Relaxed structures: I-42d CuGaS2(110) on Ama2 Sr2SnS4(010)

2 cells of CuGaS2(110) on 1 of Sr2SnS4(010), with [1-10] along [001]; the film is strained by −3.0% and −4.5% in the plane and +3.4% along its normal. The learned potential PET-MAD placed the film on the substrate, for up to three pairs of terminations. DFT then relaxed up to 6 Å on each side of the interface, with the rest of the substrate held and the rest of the film rigid, and the same atoms of each slab alone.

The interface (24 Cu, 24 Ga, 80 S, 8 Sn and 16 Sr atoms), relaxed in r2SCAN+rVV10:
152
Lattice="7.2748 0 0 0 9.9942 0 0 0 57.6" pbc="T T F"
Sr 0.208 0.11 7.088
S 1.167 7.399 7.134
S 5.874 2.491 7.205
Sr 3.696 7.238 8.615
S 2.452 0.713 8.803
Sn 4.101 2.502 8.781
S 2.704 4.449 8.84
S 5.862 9.205 9.248
Sn 0.107 7.332 9.307
S 5.97 5.468 9.549
Sr 0.353 2.994 9.725
S 5.095 2.353 10.989
S 1.844 7.452 10.988
Sr 3.577 9.965 11.649
Sr 3.781 4.912 11.732
S 1.905 2.499 12.301
S 4.982 7.496 12.388
Sr 0.284 7.496 13.633
S 6.074 0.548 14.003
Sn 0.196 2.499 13.973
S 6.074 4.449 14.003
S 2.436 5.546 14.496
Sn 3.834 7.496 14.526
S 2.436 9.446 14.496
Sr 3.922 2.499 14.866
S 1.344 2.499 16.111
S 5.542 7.496 16.198
Sr 7.27 0 16.831
Sr 7.27 4.997 16.831
S 5.542 2.499 17.465
S 1.344 7.496 17.552
Sr 3.922 7.496 18.797
Sn 3.834 2.499 19.136
S 2.436 0.548 19.166
S 2.436 4.449 19.166
S 6.074 5.546 19.659
Sn 0.196 7.496 19.69
S 6.074 9.446 19.659
Sr 0.284 2.499 20.029
S 4.982 2.499 21.274
S 1.905 7.496 21.361
Sr 3.683 0.027 22.065
Sr 3.429 4.807 22.187
S 1.542 2.453 22.73
S 4.874 7.285 22.898
Sr 0.231 8.082 23.63
S 5.856 0.343 24.319
Sn 7.142 2.324 24.433
S 1.943 5.816 24.613
S 5.375 3.923 24.78
S 2.399 9.563 24.792
Sn 3.603 7.501 24.933
Sr 3.983 1.545 26.281
S 1.14 2.642 26.574
Sr 7.231 5.321 26.577
S 5.082 7.593 26.817
S 5.926 0.459 28.421
S 2.33 5.397 28.498
Ga 0.5 1.642 28.63
S 2.352 0.307 28.729
Ga 4.124 6.672 28.749
S 5.929 5.307 29.054
Cu 4.237 1.325 29.496
Cu 0.643 6.325 29.516
Cu 5.839 9.454 30.493
S 0.564 2.846 30.639
Cu 2.214 4.432 30.573
S 4.155 7.923 30.681
Ga 2.321 9.222 30.729
S 0.378 8.066 30.807
S 4.005 3.004 30.867
Ga 5.982 4.076 30.919
S 5.892 0.431 32.649
Cu 4.088 6.764 32.646
S 2.247 0.404 32.682
Cu 0.443 1.749 32.662
Ga 4.052 1.72 32.735
S 2.259 5.448 32.654
S 5.905 5.436 32.727
Ga 0.439 6.776 32.692
S 0.439 2.939 34.627
S 4.098 2.944 34.621
Ga 2.266 4.248 34.625
Cu 5.908 4.273 34.625
S 0.46 7.941 34.621
S 4.076 7.936 34.627
Ga 5.904 9.245 34.625
Cu 2.271 9.27 34.625
S 2.278 0.444 36.567
S 5.894 0.442 36.561
Ga 0.448 1.749 36.565
Cu 4.088 1.774 36.56
S 2.257 5.439 36.561
S 5.916 5.441 36.567
Ga 4.086 6.746 36.565
Cu 0.451 6.771 36.56
S 0.46 2.944 38.498
S 4.076 2.939 38.504
Ga 5.904 4.248 38.502
Cu 2.271 4.273 38.502
S 0.439 7.936 38.504
S 4.098 7.941 38.498
Ga 2.266 9.245 38.502
Cu 5.908 9.27 38.502
S 2.257 0.442 40.438
S 5.916 0.444 40.444
Ga 4.086 1.749 40.442
Cu 0.451 1.774 40.437
S 2.278 5.441 40.444
S 5.894 5.439 40.438
Ga 0.448 6.746 40.442
Cu 4.088 6.771 40.437
S 0.439 2.939 42.381
S 4.098 2.944 42.375
Ga 2.266 4.248 42.379
Cu 5.908 4.273 42.379
S 0.46 7.941 42.375
S 4.076 7.936 42.381
Ga 5.904 9.245 42.379
Cu 2.271 9.27 42.379
S 2.278 0.444 44.322
S 5.894 0.442 44.316
Ga 0.448 1.749 44.319
Cu 4.088 1.774 44.314
S 2.257 5.439 44.316
S 5.916 5.441 44.322
Ga 4.086 6.746 44.319
Cu 0.451 6.771 44.314
Cu 2.271 4.241 46.226
Ga 5.888 4.246 46.239
Ga 2.251 9.243 46.239
Cu 5.908 9.238 46.226
S 0.44 2.926 46.288
S 4.085 2.91 46.258
S 0.447 7.907 46.258
S 4.078 7.923 46.288
S 2.224 0.494 48.13
S 5.862 5.491 48.13
S 6.006 0.435 48.163
Ga 4.144 1.688 48.199
S 2.368 5.432 48.163
Ga 0.507 6.685 48.199
Cu 0.474 1.97 48.434
Cu 4.111 6.968 48.434
Ga 2.131 3.76 49.641
Cu 5.957 3.853 49.581
Cu 2.319 8.85 49.581
Ga 5.769 8.757 49.641
S 4.072 2.803 50.167
S 0.435 7.8 50.167
S 0.387 2.875 50.531
S 4.024 7.872 50.531

The strained slab of I-42d CuGaS2(110) alone (24 Cu, 24 Ga and 48 S atoms), relaxed in r2SCAN+rVV10:
96
Lattice="7.2748 0 0 0 9.9942 0 0 0 35.84" pbc="T T F"
S 5.838 0.379 6.847
S 2.2 5.376 6.848
S 2.261 0.315 7.213
S 5.898 5.312 7.213
Ga 0.311 1.268 7.735
Ga 3.949 6.264 7.735
Cu 4.147 1.36 7.801
Cu 0.51 6.358 7.801
Cu 2.285 4.45 8.932
Cu 5.922 9.448 8.931
S 0.554 2.933 9.227
Ga 5.965 4.197 9.184
S 4.191 7.93 9.227
Ga 2.328 9.194 9.184
S 4.045 2.995 9.259
S 0.407 7.992 9.259
S 2.27 0.409 11.13
S 5.901 0.421 11.1
S 2.263 5.418 11.1
S 5.907 5.406 11.13
Cu 0.454 1.737 11.162
Ga 4.075 1.745 11.155
Ga 0.438 6.742 11.154
Cu 4.092 6.734 11.162
S 0.446 2.936 13.078
S 4.105 2.941 13.072
Ga 2.274 4.244 13.076
Cu 5.915 4.269 13.076
S 0.468 7.938 13.072
S 4.083 7.933 13.078
Ga 5.911 9.242 13.076
Cu 2.278 9.267 13.076
S 2.285 0.441 15.019
S 5.902 0.439 15.013
Ga 0.455 1.746 15.016
Cu 4.095 1.771 15.011
S 2.264 5.436 15.013
S 5.923 5.438 15.019
Ga 4.093 6.743 15.016
Cu 0.458 6.768 15.011
S 0.468 2.941 16.949
S 4.105 7.938 16.949
S 4.083 2.936 16.955
Ga 5.911 4.244 16.954
Cu 2.278 4.269 16.953
S 0.446 7.933 16.955
Ga 2.274 9.242 16.954
Cu 5.915 9.267 16.953
S 2.264 0.439 18.89
S 5.923 0.441 18.896
Ga 4.093 1.746 18.894
Cu 0.458 1.771 18.889
S 2.285 5.438 18.896
S 5.902 5.436 18.89
Ga 0.455 6.743 18.894
Cu 4.095 6.768 18.889
S 0.446 2.936 20.833
S 4.105 2.941 20.827
Ga 2.274 4.244 20.831
Cu 5.915 4.269 20.831
S 0.468 7.938 20.827
S 4.083 7.933 20.833
Ga 5.911 9.242 20.831
Cu 2.278 9.267 20.831
S 2.285 0.441 22.773
S 5.902 0.439 22.767
Ga 0.455 1.746 22.771
Cu 4.095 1.771 22.766
S 2.264 5.436 22.767
S 5.923 5.438 22.773
Ga 4.093 6.743 22.771
Cu 0.458 6.768 22.766
S 0.448 2.923 24.74
S 4.092 2.906 24.709
Cu 2.278 4.237 24.677
Ga 5.895 4.243 24.69
S 0.454 7.904 24.709
S 4.085 7.92 24.74
Ga 2.258 9.24 24.69
Cu 5.916 9.235 24.677
S 6.013 0.431 26.615
S 2.232 0.491 26.582
S 2.376 5.428 26.615
S 5.869 5.488 26.582
Ga 4.152 1.685 26.651
Ga 0.514 6.682 26.651
Cu 0.481 1.967 26.886
Cu 4.118 6.964 26.886
Cu 5.964 3.849 28.032
Cu 2.327 8.846 28.032
Ga 2.138 3.756 28.093
Ga 5.776 8.753 28.093
S 4.08 2.8 28.618
S 0.442 7.797 28.618
S 0.394 2.871 28.982
S 4.032 7.868 28.982
